Relaxed point defects in YIn15N16 (I-43m)

Each is one defect in a periodic cell, named by the atoms that it adds and removes. Nearby atoms may have rearranged, and its site needn't be the most stable one. Unless it was free, the lattice is the bulk crystal's, which may come from another functional.

One N vacancy (In30N31Y2, charge +3), relaxed in r2SCAN+rVV10:
63
Lattice="0 0 -10.0023 0 10.0023 0 10.0023 0 0" pbc="T T T"
Y 9.975 9.976 -9.996
N 6.274 1.222 -8.79
N 8.759 3.747 -8.768
N 1.219 6.274 -8.79
N 3.741 8.767 -8.769
N 1.311 1.319 -8.716
N 6.228 6.234 -8.72
N 8.694 8.694 -8.718
In 2.518 0.001 -7.496
In 9.997 2.524 -7.495
In 7.54 4.991 -7.517
In 4.987 7.547 -7.519
In 9.955 7.515 -7.47
In 7.515 9.957 -7.471
In 5.223 2.263 -7.314
In 2.263 5.228 -7.313
N 8.769 1.241 -6.272
N 6.315 3.716 -6.286
N 3.714 6.323 -6.287
N 1.237 8.773 -6.272
N 3.743 1.245 -6.228
N 1.245 3.747 -6.228
N 8.741 6.24 -6.239
N 6.238 8.746 -6.239
In 2.485 2.488 -4.968
In 7.551 2.459 -4.986
Y 4.997 5.001 -5.011
In 9.97 5.016 -4.97
In 7.512 7.516 -4.981
In 2.456 7.556 -4.985
In 5.013 9.972 -4.97
In 9.996 9.999 -5.002
N 1.237 1.24 -3.751
N 6.247 1.251 -3.766
N 8.745 3.753 -3.754
N 1.249 6.25 -3.766
N 3.75 8.748 -3.754
N 8.759 8.762 -3.75
N 3.717 3.72 -3.718
N 6.278 6.283 -3.714
In 7.494 0.002 -2.517
In 4.999 2.489 -2.524
In 9.971 2.489 -2.534
In 2.486 5.003 -2.524
In 7.534 5.027 -2.517
In 5.023 7.537 -2.515
In 9.999 7.496 -2.518
In 2.485 9.973 -2.533
N 3.773 1.237 -1.263
N 8.72 1.278 -1.284
N 6.249 3.734 -1.266
N 1.232 3.778 -1.264
N 3.732 6.251 -1.264
N 1.275 8.72 -1.285
N 8.752 6.257 -1.246
N 6.254 8.757 -1.245
In 2.342 2.347 -0.204
In 5.184 5.185 -0.201
In 7.514 2.51 -0.016
In 9.976 5.004 -0.009
In 2.508 7.517 -0.015
In 7.495 7.498 -0.009
In 5.001 9.981 -0.009

One N vacancy (In30N31Y2, charge +1), loosely relaxed in r2SCAN+rVV10:
63
Lattice="0 0 -10.0023 0 10.0023 0 10.0023 0 0" pbc="T T T"
Y 0.026 0.028 -9.975
In 2.519 2.518 -9.951
N 6.25 1.234 -8.769
N 8.784 3.712 -8.766
N 1.233 6.249 -8.77
N 8.741 8.744 -8.758
N 3.713 8.784 -8.767
N 3.759 3.76 -8.734
N 6.246 6.247 -8.75
In 2.519 0.051 -7.485
In 0.05 2.521 -7.482
In 5.03 2.49 -7.514
In 2.491 5.031 -7.513
In 7.523 4.986 -7.519
In 4.985 7.525 -7.519
In 9.988 7.484 -7.51
In 7.483 9.989 -7.508
N 8.783 1.237 -6.291
N 6.303 3.713 -6.29
N 8.75 6.245 -6.255
N 3.714 6.306 -6.289
N 1.235 8.784 -6.292
N 6.244 8.752 -6.254
N 3.76 1.268 -6.243
N 1.27 3.761 -6.243
In 2.49 2.49 -4.972
In 7.523 2.485 -5.017
Y 4.992 4.993 -5.011
In 9.996 5.004 -4.999
In 2.484 7.526 -5.018
In 7.507 7.509 -4.998
In 5.003 9.997 -4.998
In 9.996 9.997 -5.003
N 1.233 1.235 -3.754
N 6.246 1.255 -3.756
N 8.75 3.749 -3.758
N 1.254 6.247 -3.756
N 3.747 8.753 -3.757
N 8.756 8.758 -3.757
N 3.714 3.714 -3.698
N 6.28 6.283 -3.721
In 4.986 2.485 -2.478
In 9.988 2.494 -2.519
In 2.484 4.985 -2.478
In 7.508 5.007 -2.495
In 5.003 7.509 -2.494
In 9.997 7.493 -2.511
In 2.493 9.99 -2.518
In 7.492 9.998 -2.511
N 8.742 1.246 -1.259
N 6.245 3.75 -1.252
N 3.747 6.245 -1.251
N 1.244 8.744 -1.259
N 3.713 1.237 -1.22
N 1.236 3.711 -1.219
N 8.757 6.247 -1.246
N 6.246 8.757 -1.247
In 7.483 2.496 -0.014
In 5.003 5.004 -0.006
In 9.996 4.999 -0.007
In 2.494 7.485 -0.013
In 7.491 7.492 -0.006
In 5 9.997 -0.007

One N vacancy (In30N31Y2, charge +2, atomic moments summing to 0.6 μB), relaxed in r2SCAN+rVV10:
63
Lattice="0 0 -10.0023 0 10.0023 0 10.0023 0 0" pbc="T T T"
Y 9.992 9.995 -9.993
N 6.267 1.23 -8.786
N 8.761 3.748 -8.768
N 1.227 6.267 -8.785
N 3.741 8.766 -8.769
N 1.316 1.323 -8.718
N 6.218 6.223 -8.738
N 8.697 8.697 -8.723
In 2.519 0.005 -7.494
In -0.001 2.524 -7.493
In 7.531 4.995 -7.522
In 4.99 7.536 -7.523
In 9.971 7.501 -7.478
In 7.499 9.973 -7.479
In 5.125 2.367 -7.417
In 2.364 5.128 -7.415
N 8.767 1.24 -6.271
N 6.302 3.714 -6.296
N 3.713 6.307 -6.296
N 1.238 8.771 -6.272
N 3.751 1.257 -6.239
N 1.253 3.755 -6.238
N 8.741 6.241 -6.242
N 6.238 8.746 -6.243
In 2.485 2.488 -4.977
In 7.535 2.466 -5
Y 4.997 5 -5.01
In 9.984 5.013 -4.986
In 2.464 7.539 -5
In 7.513 7.517 -4.986
In 5.01 9.988 -4.986
In 9.997 10 -5.004
N 1.238 1.241 -3.751
N 6.245 1.252 -3.765
N 8.743 3.757 -3.755
N 1.25 6.249 -3.766
N 3.754 8.748 -3.754
N 8.76 8.763 -3.751
N 3.715 3.718 -3.717
N 6.28 6.285 -3.716
In 7.492 0.004 -2.517
In 4.998 2.487 -2.513
In 9.986 2.499 -2.521
In 2.484 5.001 -2.513
In 7.516 5.022 -2.498
In 0 7.495 -2.517
In 5.018 7.52 -2.496
In 2.494 9.989 -2.52
N 8.721 1.281 -1.286
N 6.237 3.744 -1.254
N 1.244 3.767 -1.25
N 3.741 6.239 -1.253
N 1.276 8.723 -1.286
N 3.762 1.247 -1.249
N 8.754 6.257 -1.247
N 6.254 8.758 -1.247
In 2.45 2.454 -0.088
In 5.057 5.059 -0.08
In 7.508 2.513 -0.019
In 9.983 5.004 -0.012
In 2.509 7.509 -0.018
In 7.48 7.482 -0.007
In 5.001 9.987 -0.011

One Y vacancy (In30N32Y, charge -3), loosely relaxed in r2SCAN+rVV10:
63
Lattice="0 0 -10.0023 0 10.0023 0 10.0023 0 0" pbc="T T T"
In 2.456 2.457 -9.99
In 7.552 7.55 -9.981
N 6.247 1.245 -8.76
N 3.753 3.752 -8.764
N 8.752 3.756 -8.757
N 1.246 6.246 -8.758
N 6.246 6.246 -8.759
N 3.756 8.751 -8.758
N 1.285 1.285 -8.721
N 8.719 8.717 -8.708
In 2.455 0.015 -7.55
In 0.017 2.456 -7.549
In 4.997 2.477 -7.527
In 2.48 4.997 -7.526
In 7.522 5.005 -7.521
In 5.007 7.523 -7.522
In 9.983 7.541 -7.543
In 7.544 9.982 -7.545
N 3.753 1.24 -6.253
N 6.285 3.713 -6.292
N 1.243 3.753 -6.252
N 3.716 6.286 -6.292
N 8.752 1.249 -6.249
N 8.757 6.243 -6.243
N 1.249 8.751 -6.249
N 6.245 8.759 -6.244
In 0 -0.001 -5.005
In 5.002 0.002 -5.002
In 2.48 2.478 -5.008
In 7.522 2.484 -4.999
In 0.002 5.002 -5.002
Y 4.996 4.996 -5.01
In 2.487 7.523 -4.999
In 7.522 7.522 -5.002
N 1.246 1.246 -3.759
N 6.246 1.247 -3.759
N 8.757 3.761 -3.759
N 1.25 6.244 -3.761
N 3.761 8.759 -3.759
N 8.757 8.756 -3.754
N 3.717 3.713 -3.72
N 6.282 6.284 -3.721
In 7.552 0.024 -2.455
In 5.007 2.483 -2.482
In 9.983 2.461 -2.463
In 2.487 5.006 -2.483
In 7.521 5.003 -2.482
In 0.026 7.548 -2.458
In 5.004 7.523 -2.481
In 2.459 9.982 -2.46
N 3.756 1.247 -1.253
N 8.721 1.295 -1.286
N 1.248 3.757 -1.254
N 1.294 8.717 -1.287
N 6.246 3.76 -1.246
N 3.761 6.245 -1.246
N 8.757 6.252 -1.25
N 6.254 8.756 -1.249
In 7.544 2.459 -0.022
In 0 5 -0.003
In 5.003 5.002 0
In 2.459 7.543 -0.022
In 5.001 10 -0.004

One Y vacancy (In30N32Y, charge -1, atomic moments summing to 1.4 μB), relaxed in r2SCAN+rVV10:
63
Lattice="0 0 -10.0023 0 10.0023 0 10.0023 0 0" pbc="T T T"
In 4.999 0.003 -10.001
In 2.46 2.461 -9.971
In 7.52 2.498 -9.973
In 0.004 4.999 -10.001
In 4.999 4.998 -9.996
In 2.499 7.517 -9.973
N 6.249 1.246 -8.758
N 3.756 3.756 -8.757
N 1.247 6.247 -8.757
N 6.248 6.247 -8.75
N 1.258 1.257 -8.747
N 8.765 3.76 -8.749
N 3.757 8.765 -8.75
N 8.634 8.627 -8.64
In 2.461 0.034 -7.543
In 7.52 0.03 -7.507
In 0.035 2.461 -7.544
In 4.997 2.486 -7.518
In 2.489 4.997 -7.517
In 7.524 5.001 -7.514
In 0.033 7.517 -7.503
In 5.002 7.526 -7.516
N 6.292 3.716 -6.29
N 3.719 6.294 -6.289
N 3.757 1.247 -6.248
N 8.765 1.256 -6.246
N 1.25 3.756 -6.249
N 8.761 6.255 -6.248
N 1.257 8.765 -6.244
N 6.256 8.763 -6.25
In 0.004 0.005 -5.006
In 4.999 0.008 -5.006
In 2.489 2.488 -5.007
In 7.524 2.49 -5.005
In 0.009 4.998 -5.007
Y 4.997 4.997 -5.008
In 2.492 7.524 -5.004
In 7.516 7.516 -5.005
N 1.247 1.248 -3.757
N 6.248 1.255 -3.758
N 1.257 6.246 -3.758
N 8.756 8.757 -3.763
N 3.719 3.716 -3.711
N 8.76 3.756 -3.75
N 6.286 6.288 -3.716
N 3.756 8.761 -3.748
In 2.499 0.032 -2.488
In 0.033 2.501 -2.488
In 5.002 2.489 -2.479
In 2.493 5.001 -2.48
In 7.515 5 -2.488
In 5.002 7.518 -2.486
In 9.978 7.494 -2.511
In 7.5 9.983 -2.508
N 8.632 1.365 -1.378
N 1.365 8.622 -1.383
N 3.757 1.254 -1.239
N 1.256 3.76 -1.24
N 6.256 3.754 -1.242
N 8.756 6.243 -1.248
N 3.756 6.256 -1.243
N 6.247 8.758 -1.247
In 7.5 7.498 -0.022

One Y vacancy (In30N32Y, charge -2, atomic moments summing to 0.7 μB), loosely relaxed in r2SCAN+rVV10:
63
Lattice="0 0 -10.0023 0 10.0023 0 10.0023 0 0" pbc="T T T"
In 2.456 2.457 -9.98
In 5.001 5 -9.999
N 6.248 1.247 -8.76
N 3.755 3.754 -8.761
N 8.758 3.758 -8.753
N 1.248 6.246 -8.759
N 6.248 6.247 -8.755
N 3.756 8.758 -8.754
N 1.27 1.273 -8.731
N 8.67 8.666 -8.666
In 2.457 0.026 -7.548
In 7.532 0.009 -7.526
In 0.026 2.46 -7.546
In 4.996 2.482 -7.523
In 2.485 4.996 -7.522
In 7.523 5.003 -7.518
In 0.01 7.528 -7.524
In 5.004 7.525 -7.519
N 3.755 1.244 -6.25
N 6.289 3.714 -6.291
N 3.717 6.291 -6.291
N 8.759 1.253 -6.247
N 1.247 3.756 -6.249
N 8.759 6.251 -6.247
N 1.253 8.759 -6.247
N 6.252 8.761 -6.248
In 0.002 0.002 -5.005
In 5.002 0.007 -5.004
In 2.484 2.482 -5.007
In 7.523 2.487 -5.001
In 0.007 5.001 -5.004
Y 4.997 4.996 -5.008
In 2.489 7.524 -5.001
In 7.519 7.52 -5.002
N 1.247 1.246 -3.757
N 6.247 1.251 -3.758
N 8.76 3.759 -3.755
N 1.254 6.244 -3.761
N 3.76 8.761 -3.755
N 8.756 8.757 -3.757
N 3.717 3.714 -3.715
N 6.285 6.286 -3.719
In 2.475 0.002 -2.472
In 7.529 0.007 -2.479
In 0.005 2.477 -2.473
In 5.004 2.486 -2.48
In 2.489 5.004 -2.481
In 7.519 5 -2.485
In 0.003 7.522 -2.483
In 5.002 7.521 -2.484
N 8.675 1.333 -1.331
N 1.333 8.663 -1.339
N 3.755 1.25 -1.247
N 1.252 3.757 -1.247
N 6.251 3.758 -1.244
N 3.76 6.249 -1.244
N 8.757 6.247 -1.25
N 6.251 8.758 -1.249
In 4.999 0.001 -0.002
In 7.534 2.477 0.001
In 0.002 4.998 -0.002
In 2.478 7.531 0
In 7.526 7.523 -0.002

One In vacancy (In29N32Y2, charge -3), relaxed in r2SCAN+rVV10:
63
Lattice="0 0 -10.0023 0 10.0023 0 10.0023 0 0" pbc="T T T"
In 4.962 4.965 -9.984
In 7.498 7.502 -9.994
N 6.27 1.234 -8.76
N 1.232 6.272 -8.759
N 6.253 6.256 -8.763
N 3.757 8.754 -8.75
N 3.815 3.818 -8.683
N 8.751 3.761 -8.749
N 8.728 8.73 -8.736
N 1.122 1.125 -8.578
In 4.97 2.498 -7.561
In 2.498 4.974 -7.56
In 2.5 0.036 -7.507
In 7.52 0.008 -7.498
In 0.034 2.504 -7.507
In 7.502 4.999 -7.518
In 0.004 7.522 -7.496
In 4.998 7.508 -7.518
N 6.292 3.71 -6.293
N 3.71 6.298 -6.293
N 8.749 6.259 -6.253
N 6.256 8.755 -6.253
N 3.77 1.249 -6.232
N 8.742 1.256 -6.226
N 1.247 3.774 -6.233
N 1.252 8.743 -6.226
In 0.001 0.004 -5.012
In 5.009 0.004 -4.996
In 2.482 2.485 -4.996
In 7.502 2.497 -5.006
In 0 5.012 -4.996
Y 4.988 4.992 -5.029
In 2.494 7.505 -5.006
In 7.519 7.523 -4.991
N 1.232 1.235 -3.752
N 6.24 1.27 -3.767
N 8.728 3.772 -3.781
N 1.268 6.243 -3.768
N 3.769 8.732 -3.781
N 3.719 3.721 -3.728
N 6.283 6.287 -3.73
N 8.762 8.764 -3.736
In 2.547 0.019 -2.498
In 7.473 0.026 -2.511
In 0.018 2.553 -2.498
In 7.524 5.02 -2.487
In 0.021 7.472 -2.512
In 5.017 7.528 -2.487
In 4.945 2.474 -2.442
In 2.473 4.949 -2.443
N 3.802 1.171 -1.301
N 8.694 1.32 -1.31
N 1.17 3.809 -1.301
N 6.245 3.778 -1.269
N 3.776 6.248 -1.268
N 1.314 8.692 -1.311
N 8.752 6.273 -1.236
N 6.272 8.757 -1.237
Y 0.043 0.044 -0.037
In 4.968 0.035 -0.016
In 7.484 2.53 -0.011
In 0.032 4.972 -0.015
In 2.527 7.486 -0.011

One In vacancy (In29N32Y2, charge -1, atomic moments summing to 1.4 μB), loosely relaxed in r2SCAN+rVV10:
63
Lattice="0 0 -10.0023 0 10.0023 0 10.0023 0 0" pbc="T T T"
In 4.997 0.01 -9.972
In 0.01 4.996 -9.974
In 4.952 4.956 -9.967
In 7.495 7.497 -9.982
N 6.264 1.243 -8.752
N 1.239 6.267 -8.752
N 6.247 6.25 -8.76
N 3.752 3.753 -8.732
N 8.75 3.754 -8.749
N 8.737 8.741 -8.732
N 3.75 8.755 -8.749
N 1.203 1.206 -8.586
In 4.97 2.516 -7.554
In 2.515 4.973 -7.555
In 2.552 0.023 -7.469
In 7.498 0.002 -7.496
In 0.019 2.556 -7.47
In 7.5 5.001 -7.515
In 4.999 7.504 -7.515
In 9.999 7.501 -7.496
N 8.761 1.249 -6.25
N 6.293 3.713 -6.29
N 3.712 6.298 -6.29
N 1.246 8.763 -6.251
N 3.781 1.262 -6.218
N 1.259 3.785 -6.219
N 8.747 6.256 -6.248
N 6.253 8.752 -6.249
In 5.013 0.001 -4.998
In 2.488 2.492 -4.992
In 7.505 2.498 -5.018
Y 4.995 4.999 -5.022
In 10 5.016 -4.998
In 2.495 7.508 -5.018
In 7.514 7.518 -4.992
In 9.995 9.997 -5.011
N 1.229 1.234 -3.765
N 6.246 1.265 -3.758
N 8.729 3.775 -3.773
N 1.263 6.249 -3.759
N 3.771 8.734 -3.773
N 3.72 3.724 -3.722
N 6.286 6.291 -3.72
N 8.759 8.761 -3.74
In 7.479 0.014 -2.511
In 4.991 2.52 -2.475
In 9.974 2.502 -2.541
In 2.514 4.992 -2.472
In 7.512 5.02 -2.481
In 0.01 7.48 -2.512
In 5.016 7.516 -2.48
In 2.493 9.975 -2.543
N 3.856 1.106 -1.378
N 1.11 3.853 -1.371
N 8.701 1.297 -1.296
N 6.249 3.777 -1.251
N 3.774 6.252 -1.251
N 1.292 8.702 -1.296
N 8.761 6.262 -1.234
N 6.261 8.765 -1.235
Y 0.027 0.03 -0.033
In 7.483 2.523 -0.004
In 2.519 7.485 -0.003

One In vacancy (In29N32Y2, charge -2, atomic moments summing to 0.7 μB), loosely relaxed in r2SCAN+rVV10:
63
Lattice="0 0 -10.0023 0 10.0023 0 10.0023 0 0" pbc="T T T"
In 4.975 0.029 -10
In 0.022 4.982 -9.996
In 4.955 4.957 -9.978
In 7.495 7.498 -9.987
N 6.264 1.239 -8.756
N 1.237 6.268 -8.755
N 6.247 6.25 -8.762
N 3.762 3.764 -8.737
N 8.75 3.757 -8.749
N 8.733 8.735 -8.731
N 3.754 8.755 -8.75
N 1.169 1.174 -8.587
In 4.964 2.511 -7.562
In 2.51 4.967 -7.563
In 2.522 0.028 -7.489
In 7.505 0.006 -7.497
In 0.023 2.526 -7.489
In 7.501 4.999 -7.517
In 0.002 7.507 -7.497
In 4.996 7.506 -7.518
N 6.288 3.713 -6.293
N 3.712 6.292 -6.293
N 6.254 8.752 -6.251
N 8.75 1.249 -6.236
N 3.773 1.256 -6.229
N 1.254 3.777 -6.229
N 8.747 6.256 -6.25
N 1.247 8.752 -6.237
In 5.008 0.004 -4.999
In 10.001 0.001 -5.005
In 2.486 2.489 -4.993
In 7.504 2.5 -5.013
In 0.001 5.011 -5
Y 4.994 4.997 -5.021
In 2.499 7.506 -5.012
In 7.516 7.521 -4.992
N 1.232 1.235 -3.755
N 6.244 1.268 -3.765
N 8.732 3.774 -3.776
N 1.266 6.245 -3.764
N 3.771 8.734 -3.776
N 3.722 3.724 -3.729
N 6.287 6.291 -3.722
N 8.76 8.762 -3.736
In 2.53 0.005 -2.513
In 7.477 0.023 -2.51
In 0.001 2.531 -2.515
In 4.964 2.493 -2.457
In 2.496 4.969 -2.458
In 7.519 5.019 -2.482
In 0.02 7.479 -2.511
In 5.016 7.524 -2.481
N 3.816 1.16 -1.322
N 8.701 1.309 -1.302
N 1.152 3.826 -1.326
N 6.247 3.776 -1.262
N 3.775 6.251 -1.26
N 1.305 8.701 -1.303
N 8.76 6.268 -1.236
N 6.267 8.763 -1.235
Y 0.036 0.038 -0.031
In 7.482 2.526 -0.007
In 2.523 7.486 -0.007

One interstitial N atom (In30N33Y2, charge +1, atomic moments summing to 1.5 μB), loosely relaxed in r2SCAN+rVV10:
65
Lattice="0 0 -10.0023 0 10.0023 0 10.0023 0 0" pbc="T T T"
In 5.001 0.001 -9.992
N 1.029 1.747 -8.972
N 6.263 1.245 -8.77
N 8.7 3.821 -8.79
N 6.245 6.228 -8.764
N 1.239 6.271 -8.765
N 3.827 8.687 -8.754
N 3.763 3.773 -8.742
N 8.686 8.688 -8.716
N 1.386 0.564 -8.565
In 5.018 2.484 -7.529
In 2.482 5.03 -7.522
In 7.487 5.032 -7.501
In 5.057 7.456 -7.493
In 9.998 7.502 -7.487
In 7.482 9.987 -7.499
In 9.826 2.707 -7.379
In 2.784 9.72 -7.216
N 8.76 1.235 -6.264
N 6.294 3.703 -6.3
N 3.724 6.275 -6.281
N 3.799 1.27 -6.204
N 1.262 3.775 -6.238
N 8.748 6.254 -6.243
N 1.25 8.68 -6.171
N 6.252 8.75 -6.236
In 0.011 0 -5.005
In 2.475 2.485 -4.986
In 7.503 2.487 -5.002
Y 5.004 4.976 -4.998
In 9.989 5.02 -4.991
In 7.521 7.516 -4.98
In 5.046 9.992 -4.958
In 2.513 7.452 -4.944
N 6.245 1.27 -3.756
N 8.734 3.766 -3.776
N 1.24 6.226 -3.755
N 3.768 8.749 -3.752
N 1.234 1.245 -3.744
N 3.704 3.704 -3.707
N 6.281 6.291 -3.72
N 8.759 8.778 -3.749
In 7.472 0.015 -2.531
In 5 2.487 -2.498
In 9.982 2.531 -2.529
In 2.502 5.03 -2.513
In 7.507 5.014 -2.495
In 5.022 7.516 -2.48
In 9.997 7.475 -2.544
In 2.504 9.988 -2.525
N 8.679 1.324 -1.326
N 1.213 3.818 -1.303
N 6.227 3.766 -1.267
N 3.759 6.254 -1.253
N 8.745 6.273 -1.259
N 1.288 8.69 -1.321
N 3.737 1.233 -1.243
N 6.256 8.777 -1.243
In 2.622 2.701 -0.175
Y 9.873 9.898 -0.132
In 7.477 2.531 -0.021
In 5.011 5.019 -0.013
In 9.991 5.037 -0.013
In 2.515 7.503 -0.007
In 7.461 7.474 -0.005

One interstitial N atom (In30N33Y2, charge +3), loosely relaxed in r2SCAN+rVV10:
65
Lattice="0 0 -10.0023 0 10.0023 0 10.0023 0 0" pbc="T T T"
In 4.987 4.989 -9.997
N 3.593 3.831 -8.837
N 8.921 3.819 -8.826
N 1.246 6.32 -8.763
N 1.283 1.266 -8.736
N 6.235 6.224 -8.742
N 8.701 8.706 -8.717
N 3.76 8.754 -8.721
N 6.469 1.782 -8.222
In 7.719 5.143 -7.679
In 4.424 2.404 -7.597
In 0.045 2.517 -7.486
In 2.429 5.077 -7.492
In 5.019 7.508 -7.486
In 9.998 7.493 -7.474
In 2.409 9.927 -7.486
N 7.029 2.647 -7.361
In 7.643 9.915 -7.354
N 6.262 3.396 -6.61
N 3.788 6.23 -6.266
N 3.593 1.164 -6.171
N 8.918 1.178 -6.184
N 1.26 3.771 -6.23
N 8.743 6.25 -6.209
N 1.257 8.668 -6.216
N 6.251 8.771 -6.24
Y 5.107 4.885 -5.117
In 4.987 0.004 -5.012
In 0.021 5.017 -4.985
In 2.553 7.463 -4.989
In 7.504 7.518 -4.962
In 7.72 2.321 -4.854
In 2.43 2.511 -4.924
In 0.099 9.917 -4.921
N 6.233 1.259 -3.776
N 3.79 3.735 -3.772
N 8.742 3.793 -3.751
N 1.276 6.241 -3.76
N 6.254 6.229 -3.773
N 3.788 8.746 -3.761
N 1.245 1.239 -3.683
N 8.752 8.746 -3.72
In 5.019 2.516 -2.492
In 9.999 2.528 -2.508
In 2.554 5.012 -2.539
In 7.503 5.04 -2.483
In 0.033 7.481 -2.521
In 5.009 7.463 -2.539
In 2.528 9.971 -2.529
In 7.481 9.998 -2.515
N 8.702 1.284 -1.296
N 1.258 3.787 -1.334
N 3.789 6.24 -1.257
N 8.753 6.283 -1.256
N 1.319 8.708 -1.294
N 6.252 8.751 -1.25
N 3.758 1.281 -1.248
N 6.252 3.761 -1.23
In 4.818 9.835 -0.168
In 2.409 2.518 -0.073
In 7.643 2.646 -0.086
In 0.101 5.082 -0.086
In 2.529 7.472 -0.031
In 7.481 7.486 -0.003
Y 9.998 9.97 -0.031

One interstitial N atom (In30N33Y2, charge -1), loosely relaxed in r2SCAN+rVV10:
65
Lattice="0 0 -10.0023 0 10.0023 0 10.0023 0 0" pbc="T T T"
In 5.036 0.008 -9.98
In 7.498 2.512 -10
In 2.564 2.553 -9.982
In 0.016 4.998 -9.976
In 5.013 5.001 -9.992
In 2.523 7.501 -9.983
N 8.248 9.068 -9.22
N 6.227 1.31 -8.739
N 1.365 1.374 -8.686
N 8.778 3.738 -8.742
N 3.788 3.789 -8.728
N 1.282 6.228 -8.743
N 6.256 6.225 -8.722
N 3.764 8.771 -8.742
N 9.289 9.049 -8.235
In 2.501 0.012 -7.475
In 0.043 2.521 -7.462
In 4.997 2.517 -7.487
In 2.526 5.003 -7.491
In 7.539 4.984 -7.498
In 5.023 7.534 -7.506
In 7.456 0.103 -7.422
In 0.149 7.399 -7.328
N 6.303 3.727 -6.263
N 3.752 6.299 -6.271
N 3.773 1.257 -6.227
N 8.775 1.306 -6.193
N 1.289 3.77 -6.21
N 8.763 6.213 -6.201
N 6.282 8.756 -6.232
N 1.34 8.766 -6.143
In 0.017 0.004 -4.994
In 5.025 0.014 -4.99
In 2.509 2.478 -4.969
In 7.523 2.525 -4.959
In 0.036 4.994 -4.963
Y 5.015 4.997 -4.985
In 7.544 7.525 -4.974
In 2.553 7.51 -4.949
N 1.255 1.247 -3.726
N 6.26 1.265 -3.747
N 3.731 3.715 -3.689
N 8.773 3.785 -3.739
N 1.282 6.246 -3.733
N 6.306 6.291 -3.711
N 3.791 8.777 -3.749
N 8.777 8.771 -3.723
In 2.543 0.002 -2.504
In 7.505 0.019 -2.474
In 0.018 2.54 -2.515
In 5.015 2.487 -2.469
In 2.507 4.995 -2.462
In 7.525 5.005 -2.485
In 0.031 7.503 -2.493
In 4.985 7.502 -2.513
N 8.717 1.362 -1.321
N 1.327 8.712 -1.288
N 6.181 8.767 -1.314
N 3.766 1.25 -1.224
N 1.26 3.758 -1.227
N 6.255 3.775 -1.246
N 3.769 6.247 -1.234
N 8.783 6.24 -1.241
In 7.366 7.416 -0.122
Y 0.065 0.081 -0.023

One interstitial N atom (In30N33Y2, charge -3), loosely relaxed in r2SCAN+rVV10:
65
Lattice="0 0 -10.0023 0 10.0023 0 10.0023 0 0" pbc="T T T"
Y 9.946 0.076 -9.944
In 7.543 2.458 -9.917
N 5.992 1.238 -8.764
N 3.753 3.816 -8.75
N 1.288 6.26 -8.768
N 3.739 8.702 -8.767
N 1.488 1.295 -8.714
N 8.717 1.282 -8.706
N 8.774 3.994 -8.745
N 6.203 6.253 -8.748
N 8.718 8.535 -8.723
In 7.535 0.082 -7.535
In 4.942 2.503 -7.501
In 9.936 2.455 -7.539
In 2.468 5.002 -7.514
In 7.501 5.05 -7.495
In 5.005 7.529 -7.513
In 10.001 7.453 -7.493
In 2.559 9.996 -7.486
N 1.234 3.727 -6.267
N 6.275 3.725 -6.278
N 3.717 6.284 -6.289
N 1.252 8.749 -6.251
N 6.27 8.768 -6.265
N 3.75 1.249 -6.192
N 8.75 6.254 -6.197
N 8.769 1.252 -5.996
In 2.472 2.481 -4.996
In 0.005 4.989 -5.021
Y 4.989 4.995 -5.005
In 2.496 7.511 -5.016
In 7.514 7.528 -4.998
In 5.019 10 -5.013
In 7.498 2.511 -4.946
In 0.018 9.979 -4.944
N 6.197 1.253 -3.751
N 8.752 3.814 -3.753
N 1.277 6.223 -3.78
N 3.777 8.73 -3.776
N 1.288 1.231 -3.735
N 3.721 3.708 -3.716
N 6.284 6.275 -3.725
N 8.767 8.705 -3.735
In 0.002 2.522 -2.558
In 7.487 9.999 -2.556
In 5.005 2.485 -2.468
In 2.499 4.987 -2.494
In 7.512 5.001 -2.471
In 0.025 7.475 -2.518
In 5.02 7.507 -2.496
In 2.519 9.971 -2.516
N 8.711 1.295 -1.482
N 3.738 1.233 -1.294
N 1.254 3.755 -1.253
N 3.78 6.225 -1.274
N 8.765 6.26 -1.291
N 1.308 8.682 -1.312
N 6.254 8.75 -1.253
N 6.27 3.731 -1.232
In 2.564 2.524 -0.004
In 5.025 4.991 -0.002
In 0.016 5.051 -0.018
In 2.519 7.478 -0.027
In 7.49 7.452 -0.003
In 4.942 9.977 -0.021

One interstitial N atom (In30N33Y2, charge +2, atomic moments summing to 0.7 μB), loosely relaxed in r2SCAN+rVV10:
65
Lattice="0 0 -10.0023 0 10.0023 0 10.0023 0 0" pbc="T T T"
In 5.018 0.003 -9.989
In 7.456 7.463 -10.001
N 1.02 1.645 -8.991
N 6.273 1.245 -8.765
N 8.724 3.794 -8.782
N 6.247 6.232 -8.751
N 1.242 6.27 -8.761
N 3.81 8.705 -8.762
N 3.771 3.778 -8.731
N 8.689 8.689 -8.701
N 1.356 0.553 -8.628
In 5.028 2.48 -7.524
In 2.486 5.04 -7.516
In 7.482 5.032 -7.497
In 5.051 7.469 -7.491
In 9.995 7.49 -7.484
In 7.483 9.99 -7.491
In 9.768 2.769 -7.279
In 2.794 9.709 -7.205
N 6.298 3.703 -6.297
N 3.722 6.288 -6.282
N 8.759 1.235 -6.248
N 3.785 1.273 -6.217
N 1.273 3.78 -6.229
N 8.747 6.247 -6.241
N 1.241 8.7 -6.189
N 6.251 8.752 -6.234
In 0.012 -0.001 -4.985
In 2.482 2.483 -4.975
In 7.492 2.495 -4.983
Y 5.002 4.983 -5.002
In 9.988 5.035 -4.976
In 7.515 7.513 -4.981
In 5.035 9.992 -4.968
In 2.512 7.466 -4.949
N 6.231 1.267 -3.768
N 8.739 3.773 -3.771
N 1.25 6.231 -3.756
N 3.769 8.752 -3.752
N 1.237 1.247 -3.737
N 3.708 3.705 -3.703
N 6.281 6.289 -3.718
N 8.76 8.769 -3.741
In 7.449 0.011 -2.555
In 5.017 2.495 -2.506
In 9.98 2.529 -2.534
In 2.508 5.036 -2.52
In 7.506 5.019 -2.493
In 5.022 7.516 -2.485
In 10 7.46 -2.548
In 2.51 9.992 -2.525
N 8.658 1.331 -1.35
N 1.22 3.798 -1.286
N 6.23 3.771 -1.258
N 3.761 6.251 -1.252
N 1.3 8.688 -1.322
N 3.747 1.234 -1.243
N 8.754 6.267 -1.246
N 6.264 8.772 -1.24
In 2.719 2.771 -0.237
Y 9.788 9.83 -0.218
In 7.474 2.527 -0.024
In -0.001 5.035 -0.002
In 5.025 5.036 -0.012
In 2.515 7.494 -0.009
